Relaxed structures from a DFT study of these cases, among others:
- the reaction In* + F* + CH3OH(g) → In(OCH3)* + HF(g) at a top In atom (originally bonded to 6 F) on InF3(01-12)
- the reaction In(OCH3)* + 2 F* → In vacancy + InF2(OCH3)(g) at a top In atom (originally bonded to 6 F) on InF3(01-12)
- the reaction In* + 3 F* → In vacancy + InF3(g) at a top In atom (originally bonded to 6 F) on InF3(01-12)
- the reaction In* + 3 F* + CH3OH(g) → In vacancy + InF2(OCH3)(g) + HF(g) at a top In atom (originally bonded to 6 F) on InF3(01-12)
- the vacancy left by removing a top In atom (originally bonded to 6 F) and 3 F on InF3(01-12)
- the etch reaction InF3(s) + CH3OH(g) → InF2(OCH3)(g) + HF(g) of bulk InF3 (R-3c)
- gaseous InF2(OCH3)
- the reaction In* + F* + Si(CH3)3(OCH3)(g) → In(OCH3)* + SiF(CH3)3(g) at a top In atom (originally bonded to 6 F) on InF3(01-12)

They can include metastable forms and reference structures, such as a clean host or a free molecule. Learned potentials proposed many of the starting structures, and made any amorphous part.

A slab (CF71H3In24O), relaxed in r2SCAN+rVV10 with the first 24 atoms held:
100
Lattice="11.4597 0 0 5.7299 10.2496 0 0 0 30" pbc="T T F"
F 4.925 1.24 6.003
F 10.655 1.24 6.003
F 7.801 6.435 6
F 13.531 6.436 6
F 10.554 8.828 6.565
F 16.284 8.828 6.565
F 7.689 9.105 6.56
F 13.419 9.105 6.56
F 5.389 3.709 6.727
F 11.118 3.709 6.727
F 2.524 3.971 6.723
F 8.254 3.971 6.723
In 0.406 0.037 7.272
In 6.136 0.037 7.272
F 1.966 1.437 7.312
F 7.696 1.437 7.312
In 3.796 2.465 7.317
In 9.526 2.465 7.317
In 6.662 5.218 7.319
In 12.392 5.218 7.319
F 4.825 6.239 7.313
F 10.555 6.239 7.314
In 9 7.645 7.278
In 14.73 7.645 7.277
F 4.729 0.994 8.483
F 10.461 0.995 8.483
F 7.559 6.718 8.463
F 13.288 6.72 8.463
F 9.623 8.369 9.129
F 15.361 8.369 9.125
F 6.77 9.583 9.126
F 12.502 9.581 9.12
F 3.714 3.333 9.202
F 9.446 3.333 9.203
F 6.619 4.304 9.188
F 12.345 4.307 9.189
F 5.84 6.764 10.521
F 11.564 6.761 10.527
F 3.006 0.866 10.622
F 8.741 0.868 10.615
F 8.786 5.912 10.625
F 14.516 5.906 10.618
F 5.954 1.76 10.715
F 11.684 1.757 10.722
In 4.089 2.562 11.109
In 9.82 2.563 11.113
In 6.939 5.105 11.097
In 12.668 5.105 11.099
In 15.518 7.646 11.088
In 9.788 7.653 11.096
In 6.938 10.23 11.107
In 12.672 10.233 11.097
F 7.93 8.461 11.512
F 13.656 8.454 11.479
F 5.091 4.303 11.577
F 10.822 4.303 11.586
F 16.597 9.343 11.58
F 10.871 9.351 11.568
F 2.311 3.451 11.679
F 8.044 3.453 11.683
F 7.248 5.899 13.012
F 12.981 5.905 13.011
F 4.427 6.866 12.996
F 10.141 6.892 13.013
F 1.368 0.615 13.094
F 7.115 0.632 13.074
F 4.239 1.836 13.07
F 9.981 1.826 13.071
F 6.312 3.473 13.73
F 12.053 3.479 13.739
F 14.878 9.207 13.715
F 9.214 9.279 13.735
In 10.612 2.549 14.919
In 4.866 2.56 14.916
F 9.047 3.939 14.871
F 3.335 3.998 14.86
In 7.212 4.968 14.869
In 12.94 4.99 14.877
In 4.345 7.732 14.88
In 10.077 7.756 14.9
F 11.945 8.744 14.88
F 6.161 8.768 14.91
In 7.751 10.169 14.94
In 13.472 10.166 14.922
F 5.63 6.232 15.487
F 11.347 6.23 15.481
F 8.497 6.441 15.493
F 14.21 6.499 15.487
F 6.175 1.091 15.632
F 9.054 1.37 15.641
F 11.914 1.099 15.658
F 3.293 1.439 15.653
F 6.073 3.762 16.199
F 11.805 3.77 16.202
O 8.945 8.969 16.237
F 14.686 8.964 16.2
H 7.558 7.925 17.398
C 8.466 8.522 17.508
H 9.227 7.912 17.998
H 8.263 9.392 18.136

A slab (CF71H3In24O), relaxed in r2SCAN+rVV10 with the first 24 atoms held:
100
Lattice="11.4597 0 0 5.7299 10.2496 0 0 0 30" pbc="T T F"
F 4.925 1.24 6.003
F 10.655 1.24 6.003
F 7.801 6.435 6
F 13.531 6.436 6
F 10.554 8.828 6.565
F 16.284 8.828 6.565
F 7.689 9.105 6.56
F 13.419 9.105 6.56
F 5.389 3.709 6.727
F 11.118 3.709 6.727
F 2.524 3.971 6.723
F 8.254 3.971 6.723
In 0.406 0.037 7.272
In 6.136 0.037 7.272
F 1.966 1.437 7.312
F 7.696 1.437 7.312
In 3.796 2.465 7.317
In 9.526 2.465 7.317
In 6.662 5.218 7.319
In 12.392 5.218 7.319
F 4.825 6.239 7.313
F 10.555 6.239 7.314
In 9 7.645 7.278
In 14.73 7.645 7.277
F 4.721 0.987 8.481
F 10.469 1.003 8.487
F 7.556 6.721 8.462
F 13.292 6.716 8.463
F 9.639 8.371 9.122
F 15.344 8.379 9.123
F 6.783 9.598 9.124
F 12.493 9.577 9.127
F 3.713 3.325 9.207
F 9.449 3.335 9.201
F 6.617 4.302 9.184
F 12.349 4.31 9.191
F 5.827 6.757 10.505
F 11.58 6.77 10.522
F 8.728 0.874 10.605
F 8.798 5.904 10.603
F 14.513 5.908 10.627
F 3.009 0.863 10.676
F 5.947 1.755 10.711
F 11.692 1.761 10.748
In 4.096 2.572 11.121
In 9.817 2.56 11.109
In 6.946 5.113 11.087
In 12.664 5.103 11.107
In 9.794 7.646 11.084
In 15.512 7.65 11.081
In 6.936 10.223 11.115
In 12.665 10.23 11.103
F 7.917 8.433 11.451
F 13.666 8.471 11.53
F 16.573 9.363 11.529
F 5.098 4.314 11.586
F 10.816 4.305 11.58
F 10.866 9.343 11.601
F 2.315 3.454 11.688
F 8.037 3.452 11.671
F 7.277 5.898 12.998
F 13.007 5.909 13.011
F 10.177 6.863 12.985
F 4.476 6.963 13.005
F 7.137 0.658 13.067
F 4.245 1.844 13.081
F 9.974 1.871 13.08
F 1.243 0.462 13.152
F 6.32 3.465 13.74
F 12.066 3.511 13.74
F 9.038 9.144 13.734
F 14.987 9.31 13.757
F 11.927 8.782 14.764
In 4.876 2.549 14.937
In 10.622 2.591 14.924
F 3.323 3.952 14.942
F 9.074 4 14.893
In 7.223 4.975 14.865
In 12.97 5.009 14.886
In 10.105 7.74 14.865
In 4.392 7.791 14.913
In 13.482 10.188 14.915
In 7.7 10.106 15.017
F 5.558 6.123 15.378
F 14.254 6.522 15.447
F 11.387 6.265 15.49
F 8.464 6.528 15.458
F 6.183 1.083 15.648
F 3.32 1.338 15.613
F 9.072 1.397 15.642
O 6.172 8.743 15.596
F 11.966 1.208 15.68
F 6.115 3.737 16.209
F 11.804 3.827 16.206
F 9.114 8.981 16.237
F 14.589 8.964 16.218
C 6.152 8.641 17.045
H 5.648 7.72 17.347
H 7.174 8.59 17.421
H 5.627 9.497 17.473
